Relaxed structures: Pm-3m YbPd(110) on F-43m CdS(110)

3 cells of YbPd(110) on 2 of CdS(110), with [1-11] along [001]; the film is strained by −0.2% and −0.2% in the plane and +0.3% along its normal. The learned potential PET-MAD placed the film on the substrate, for up to three pairs of terminations. DFT then relaxed up to 6 Å on each side of the interface, with the rest of the substrate held and the rest of the film rigid, and the same atoms of each slab alone.

The interface (22 Cd, 15 Pd, 22 S and 15 Yb atoms), relaxed in r2SCAN+rVV10:
74
Lattice="0 5.862 0 -8.2902 0 0 0 0 48" pbc="T T F"
S -6.21 1.59 7.311
S -2.065 1.59 7.311
Cd -8.283 0.443 7.96
Cd -4.138 0.443 7.96
Cd -6.213 2.965 9.408
Cd -2.067 2.965 9.408
S -8.285 4.418 9.577
S -4.14 4.418 9.577
S -6.214 1.511 11.548
S -2.069 1.511 11.548
Cd -8.287 0.048 11.643
Cd -4.142 0.048 11.643
Cd -6.218 2.931 13.653
Cd -2.072 2.931 13.653
S -4.145 4.396 13.653
S 0 4.396 13.653
Cd -4.145 0 15.725
Cd 0 0 15.725
S -6.218 1.466 15.725
S -2.072 1.466 15.725
Cd -6.218 2.931 17.798
Cd -2.072 2.931 17.798
S -4.145 4.396 17.798
S 0 4.396 17.798
Cd -4.145 0 19.87
Cd 0 0 19.87
S -6.218 1.466 19.87
S -2.072 1.466 19.87
Cd -6.218 2.931 21.943
Cd -2.072 2.931 21.943
S -4.145 4.396 21.943
S 0 4.396 21.943
S -2.114 1.365 23.92
Cd -8.235 0.069 23.969
Cd -4.229 5.809 24.037
S -6.191 1.528 24.085
Cd -2.09 2.971 25.82
S -8.228 4.318 25.92
S -4.18 4.388 26.137
Cd -6.205 2.797 26.316
S -1.934 1.698 27.997
Cd -0.585 4.89 28.25
Cd -3.808 5.796 28.257
S -6.201 1.373 28.471
Yb -0.195 1.586 30.08
Yb -3.064 3.129 30.134
Yb -6.013 5.131 30.351
Pd -5.678 2.339 30.681
Pd -3.005 0.226 30.806
Pd -0.459 4.475 30.819
Pd -1.814 1.977 32.763
Pd -4.643 3.926 32.804
Pd -7.467 0.145 32.884
Yb -4.636 1.015 32.989
Yb -7.39 3.039 32.984
Yb -1.944 4.891 33.076
Pd -3.294 0.029 35.417
Yb -0.531 1.006 35.417
Pd -6.058 1.983 35.417
Yb -3.294 2.96 35.417
Pd -0.531 3.937 35.417
Yb -6.058 4.914 35.417
Yb -4.676 1.005 37.883
Yb -7.44 2.959 37.883
Yb -1.913 4.913 37.883
Pd -7.441 0.028 38.09
Pd -1.914 1.982 38.09
Pd -4.677 3.936 38.09
Pd -3.299 0.023 40.182
Pd -6.062 1.977 40.182
Pd -0.536 3.931 40.182
Yb -0.533 1.004 40.626
Yb -3.296 2.958 40.626
Yb -6.059 4.912 40.626

The strained slab of Pm-3m YbPd(110) alone (15 Pd and 15 Yb atoms), relaxed in r2SCAN+rVV10:
30
Lattice="0 5.862 0 -8.2902 0 0 0 0 24" pbc="T T F"
Yb -0.604 0.845 6.951
Yb -3.365 2.805 6.952
Yb -6.126 4.763 6.951
Pd -6.132 1.831 7.286
Pd -0.598 3.776 7.286
Pd -3.365 5.735 7.287
Pd -1.981 1.826 9.428
Pd -4.747 3.785 9.428
Pd -7.509 5.737 9.429
Yb -4.746 0.854 9.572
Yb -7.509 2.806 9.573
Yb -1.982 4.757 9.572
Yb -0.6 0.853 12.001
Pd -6.127 1.83 12.001
Yb -3.364 2.807 12.001
Pd -0.6 3.784 12.001
Yb -6.127 4.761 12.001
Pd -3.364 5.738 12.001
Yb -4.746 0.852 14.466
Yb -7.509 2.806 14.466
Yb -1.982 4.76 14.466
Pd -1.983 1.829 14.674
Pd -4.747 3.783 14.674
Pd -7.51 5.737 14.674
Pd -6.132 1.824 16.766
Pd -0.605 3.778 16.766
Pd -3.369 5.732 16.766
Yb -0.602 0.851 17.209
Yb -3.365 2.805 17.209
Yb -6.129 4.759 17.209
